Relaxed structures: R-3m RbErO2(0001) on I41/amd ScVO4(100)

4 cells of RbErO2(0001) on 1 of ScVO4(100), with [1-100] along [001]; the film is strained by +3.1% and −1.1% in the plane and −0.6% along its normal. The learned potential PET-MAD placed the film on the substrate, for up to three pairs of terminations. DFT then relaxed up to 6 Å on each side of the interface, with the rest of the substrate held and the rest of the film rigid, and the same atoms of each slab alone.

The interface (12 Er, 72 O, 12 Rb, 12 Sc and 12 V atoms), relaxed in r2SCAN+rVV10:
120
Lattice="6.1175 0 0 0 6.7749 0 0 0 56" pbc="T T F"
O 4.899 3.384 7.58
O 5.814 6.774 7.583
O 3.472 1.291 8.683
O 1.122 2.09 8.68
V 6.099 3.385 8.727
O 1.123 4.68 8.677
O 3.473 5.478 8.679
V 4.614 6.772 8.731
Sc 3.128 3.385 8.903
Sc 1.468 6.772 8.901
O 5.047 3.386 10.111
O 5.665 6.769 10.113
O 2.638 3.387 10.898
O 1.953 6.771 10.899
V 3.06 0 12.201
O 4.147 1.305 12.2
O 0.444 2.082 12.201
V 1.531 3.386 12.201
Sc 4.611 3.388 12.175
O 0.441 4.69 12.202
O 4.147 5.47 12.205
Sc 6.102 6.774 12.176
O 1.966 0 13.498
O 2.622 3.387 13.498
O 5.681 0 14.268
O 5.025 3.387 14.268
Sc 1.529 0 15.577
V 4.588 0 15.577
O 3.495 1.309 15.577
O 1.093 2.079 15.577
V 0 3.387 15.577
Sc 3.059 3.387 15.577
O 1.093 4.696 15.577
O 3.495 5.466 15.577
O 5.681 0 16.886
O 5.025 3.387 16.886
O 1.966 0 17.656
O 2.622 3.387 17.656
Sc 0 0 18.964
V 3.059 0 18.964
O 4.152 1.309 18.964
O 0.436 2.079 18.964
V 1.529 3.387 18.964
Sc 4.588 3.387 18.964
O 0.436 4.696 18.964
O 4.152 5.466 18.964
O 1.966 0 20.273
O 2.622 3.387 20.273
O 5.681 0 21.043
O 5.025 3.387 21.043
Sc 1.547 0.001 22.336
V 4.585 0.001 22.339
V 0 3.389 22.341
Sc 3.038 3.389 22.337
O 3.496 1.309 22.353
O 1.09 2.082 22.355
O 1.09 4.696 22.354
O 3.496 5.469 22.353
O 5.704 0.002 23.652
O 4.998 3.39 23.654
O 1.992 0.003 24.454
O 2.591 3.392 24.455
Sc 0.046 0.004 25.615
Sc 4.534 3.392 25.617
V 3.03 0.005 25.822
V 1.549 3.392 25.821
O 4.172 1.302 25.874
O 0.406 2.095 25.879
O 0.406 4.689 25.879
O 4.172 5.483 25.876
O 1.845 0.006 27.017
O 2.726 3.393 27.021
Rb 2.177 1.706 29.45
Rb 2.177 5.091 29.45
O 3.246 0.014 31.387
O 3.246 3.401 31.393
O 0.304 1.709 31.465
O 0.304 5.094 31.465
Er 4.367 1.708 32.415
Er 4.367 5.095 32.415
Er 1.278 0.014 32.545
Er 1.278 3.401 32.547
O 5.336 0.014 33.605
O 5.336 3.402 33.606
O 2.326 1.707 33.659
O 2.326 5.096 33.659
Rb 3.346 0.014 35.706
Rb 0.287 1.708 35.706
Rb 3.346 3.402 35.706
Rb 0.287 5.096 35.706
O 1.299 0.015 37.803
O 4.358 1.709 37.803
O 1.299 3.402 37.803
O 4.358 5.096 37.803
Er 5.385 0.015 38.92
Er 2.327 1.708 38.92
Er 5.385 3.402 38.92
Er 2.327 5.096 38.92
O 3.354 0.015 40.038
O 0.295 1.708 40.038
O 3.354 3.402 40.038
O 0.295 5.096 40.038
Rb 1.307 0.014 42.134
Rb 4.365 1.708 42.134
Rb 1.307 3.402 42.134
Rb 4.365 5.096 42.134
O 5.447 0.013 44.233
O 2.322 1.706 44.181
O 5.447 3.4 44.233
O 2.322 5.094 44.181
Er 3.391 0.012 45.301
Er 3.391 3.4 45.301
Er 0.299 1.706 45.458
Er 0.299 5.094 45.458
O 4.356 1.706 46.444
O 4.356 5.094 46.444
O 1.425 0.013 46.546
O 1.425 3.4 46.546
Rb 2.526 1.707 48.379
Rb 2.526 5.095 48.379

The strained slab of R-3m RbErO2(0001) alone (12 Er, 24 O and 12 Rb atoms), relaxed in r2SCAN+rVV10:
48
Lattice="6.1175 0 0 0 6.7749 0 0 0 32" pbc="T T F"
Rb 2.14 1.711 6.652
Rb 2.14 5.099 6.652
O 3.23 0.019 8.414
O 3.23 3.406 8.414
O 0.307 1.713 8.519
O 0.307 5.1 8.519
Er 4.366 1.713 9.493
Er 4.366 5.1 9.493
Er 1.265 0.019 9.647
Er 1.265 3.406 9.647
O 5.326 0.019 10.663
O 2.334 1.713 10.719
O 5.326 3.406 10.663
O 2.334 5.1 10.719
Rb 3.347 0.018 12.787
Rb 0.288 1.712 12.787
Rb 3.347 3.406 12.787
Rb 0.288 5.1 12.787
O 1.3 0.019 14.884
O 4.359 1.713 14.884
O 1.3 3.406 14.884
O 4.359 5.1 14.884
Er 5.386 0.019 16.001
Er 2.328 1.712 16.001
Er 5.386 3.406 16.001
Er 2.328 5.1 16.001
O 3.355 0.019 17.119
O 0.296 1.712 17.119
O 3.355 3.406 17.119
O 0.296 5.1 17.119
Rb 1.308 0.018 19.215
Rb 4.366 1.712 19.215
Rb 1.308 3.406 19.215
Rb 4.366 5.1 19.215
O 5.448 0.017 21.314
O 2.323 1.71 21.262
O 5.448 3.404 21.314
O 2.323 5.098 21.262
Er 3.392 0.016 22.382
Er 3.392 3.404 22.382
Er 0.3 1.71 22.539
Er 0.3 5.098 22.539
O 4.357 1.71 23.526
O 4.357 5.098 23.526
O 1.425 0.017 23.627
O 1.425 3.404 23.627
Rb 2.527 1.711 25.46
Rb 2.527 5.099 25.46
